Relaxed structures: Fm-3m AcH2(111) on Fm-3m Cu(111)

1 cell of AcH2(111) on 3 of Cu(111), with [1-10] along [1-21]; the film is strained by +4.8% and +4.8% in the plane and −1.6% along its normal. The learned potential PET-MAD placed the film on the substrate, for up to three pairs of terminations. DFT then relaxed up to 6 Å on each side of the interface, with the rest of the substrate held and the rest of the film rigid, and the same atoms of each slab alone.

The interface (4 Ac, 18 Cu and 8 H atoms), relaxed in r2SCAN+rVV10:
30
Lattice="0 4.3716 0 -3.7859 -2.1858 0 0 0 38.4" pbc="T T F"
Cu -3.785 0.724 7.493
Cu -1.261 0.724 7.493
Cu -2.523 2.909 7.493
Cu -2.524 1.452 9.521
Cu 0 1.452 9.521
Cu -1.262 3.638 9.521
Cu -2.519 0.002 11.553
Cu -3.781 2.188 11.553
Cu -1.257 2.188 11.553
Cu -2.527 -1.454 13.598
Cu -3.779 0.737 13.596
Cu -1.258 0.726 13.596
Cu -2.494 1.46 15.636
Cu -0.023 1.502 15.633
Cu -1.294 3.621 15.636
Cu -0.005 0.01 17.499
Cu -2.533 0.005 17.696
Cu -1.271 2.19 17.953
H -1.273 2.186 19.703
Ac -0.016 4.361 20.316
H -2.537 -0.005 21.152
H -0.022 4.347 22.927
Ac -2.542 -0.017 23.693
H -1.283 2.161 24.506
H -2.546 -0.021 26.253
Ac -1.28 2.164 26.991
H -0.013 4.351 27.851
H -1.284 2.166 29.587
Ac -0.016 4.352 30.344
H -2.542 -0.017 31.042

The strained slab of Fm-3m AcH2(111) alone (4 Ac and 8 H atoms), relaxed in r2SCAN+rVV10:
12
Lattice="0 4.3716 0 -3.7859 -2.1858 0 0 0 25.6" pbc="T T F"
H -1.285 2.165 7.011
Ac -0.021 4.353 7.881
H -2.542 -0.015 8.52
H -0.02 4.349 10.322
Ac -2.542 -0.019 11.107
H -1.287 2.152 11.935
H -2.55 -0.03 13.681
Ac -1.284 2.154 14.42
H -0.017 4.342 15.279
H -1.288 2.156 17.015
Ac -0.019 4.342 17.772
H -2.546 -0.027 18.471
